Relaxed crystal structures

NiSb (P63/mmc), relaxed in OFR2:
{"group": "P6_3/mmc", "cell": {"a": 3.918, "c": 5.094}, "sites": [["Ni", "2a", 0, 0, 0], ["Sb", "2c", "1/3", "2/3", 0.25]]}

Ni2Sb3 (R-3c), relaxed in r2SCAN:
{"group": "R-3c", "cell": {"a": 6.672, "c": 15.333}, "sites": [["Ni", "12c", 0, 0, 0.1625], ["Sb", "18e", 0.3347, 0, 0.25]]}
